Relaxed structures from a DFT study of a free-standing (100) film of 6 cation layers cut from antipolar orthorhombic (Pbca) HfO2; indexed on a 10.0 × 5.2 × 5.0 Å cell, with 1 H2O taken up on each face per 26 Å² cell

They can include metastable forms, forms that only their symmetry keeps from distorting, and reference structures, such as a clean host or a free molecule. Many lattices were held, and may come from another functional. Learned potentials proposed many of the starting structures, and made any amorphous part.

A film (4 H, 12 Hf and 26 O atoms), relaxed in r2SCAN+rVV10:
42
Lattice="5.0416 0 0 0 5.2154 0 0 0 31.4" pbc="T T F"
H 1.049 0.688 7.025
O 1.422 0.99 7.857
H 1.694 2.511 8.086
O 2.11 3.307 8.534
O 4.624 4.194 8.556
Hf 1.188 4.954 9.44
Hf 3.779 2.855 9.701
O 0.004 1.353 10.428
O 2.516 1.206 10.464
O 2.541 3.939 10.939
O 0.025 3.873 11.038
Hf 3.803 0.192 11.858
Hf 1.297 2.385 11.865
O 0.646 0.656 12.807
O 3.186 1.962 12.792
O 0.678 3.243 13.628
O 3.179 4.564 13.608
Hf 1.294 5.022 14.549
Hf 3.82 2.794 14.554
O 5.04 1.24 15.468
O 2.518 1.363 15.462
O 2.54 3.851 15.938
O 0.018 3.973 15.932
Hf 1.239 2.42 16.846
Hf 3.764 0.192 16.851
O 1.88 0.65 17.793
O 4.381 1.971 17.772
O 1.872 3.251 18.608
O 4.413 4.557 18.593
Hf 3.761 2.828 19.535
Hf 1.255 5.021 19.543
O 5.033 1.34 20.362
O 2.517 1.274 20.461
O 2.541 4.007 20.936
O 0.012 3.86 20.973
Hf 1.279 2.358 21.699
Hf 3.869 0.26 21.961
O 0.434 1.019 22.844
O 2.949 1.908 22.865
H 3.363 2.704 23.314
O 3.632 4.225 23.544
H 4.008 4.527 24.375

A film (4 H, 12 Hf and 26 O atoms), relaxed in r2SCAN+rVV10:
42
Lattice="5.0416 0 0 0 5.2154 0 0 0 31.4" pbc="T T F"
H 1.044 0.689 7.024
O 1.424 0.99 7.853
H 1.702 2.51 8.083
O 2.119 3.304 8.532
O 4.633 4.192 8.553
Hf 1.198 4.952 9.436
Hf 3.789 2.853 9.698
O 0.014 1.352 10.426
O 2.526 1.204 10.459
O 2.552 3.938 10.936
O 0.035 3.872 11.035
Hf 3.814 0.191 11.854
Hf 1.308 2.384 11.861
O 0.656 0.656 12.807
O 3.199 1.962 12.785
O 0.691 3.243 13.623
O 3.19 4.565 13.604
Hf 3.833 2.793 14.546
Hf 1.306 5.021 14.549
O 0.008 1.241 15.47
O 2.532 1.365 15.456
O 2.556 3.848 15.931
O 0.03 3.967 15.929
Hf 3.774 0.185 16.845
Hf 1.258 2.415 16.847
O 1.884 0.639 17.773
O 4.426 1.949 17.806
O 1.905 3.256 18.601
O 4.423 4.554 18.575
Hf 3.79 2.809 19.541
Hf 1.248 5.007 19.533
O 2.562 1.29 20.376
O 0.035 1.264 20.475
O 5.02 3.864 20.924
O 2.495 3.949 20.98
Hf 1.291 2.347 21.705
Hf 3.725 0.239 21.979
O 2.198 1.071 22.887
O 4.724 1.84 22.915
H 4.274 2.63 23.334
O 3.947 4.158 23.527
H 3.615 4.459 24.376

A film (4 H, 12 Hf and 26 O atoms), relaxed in r2SCAN+rVV10:
42
Lattice="5.0416 0 0 0 5.2154 0 0 0 30.7" pbc="T T F"
H 1.042 0.689 7.005
O 1.415 0.992 7.836
H 1.685 2.514 8.066
O 2.099 3.31 8.514
O 4.614 4.197 8.536
Hf 1.178 4.957 9.42
Hf 3.769 2.858 9.681
O 2.506 1.21 10.445
O 5.035 1.357 10.407
O 2.53 3.942 10.919
O 0.013 3.876 11.019
Hf 3.792 0.195 11.838
Hf 1.286 2.388 11.846
O 0.634 0.66 12.787
O 3.173 1.963 12.777
O 0.665 3.245 13.611
O 3.168 4.564 13.584
Hf 3.809 2.794 14.536
Hf 1.285 5.026 14.529
O 5.027 1.235 15.452
O 2.51 1.361 15.457
O 2.533 3.861 15.91
O 0.01 3.973 15.919
Hf 3.761 0.192 16.84
Hf 1.231 2.436 16.831
O 1.918 0.673 17.813
O 4.389 1.951 17.781
O 1.863 3.247 18.548
O 4.428 4.534 18.586
Hf 3.733 2.823 19.544
Hf 1.187 5.087 19.501
O 5.034 1.337 20.401
O 2.525 1.424 20.645
O 2.483 4.109 20.705
O 4.999 3.902 21.119
Hf 3.71 0.194 21.905
Hf 1.25 2.442 21.929
O 4.858 1.482 22.918
O 2.681 3.642 23.063
O 2.278 1.014 23.178
H 1.68 0.446 23.669
H 3.137 3.072 23.695
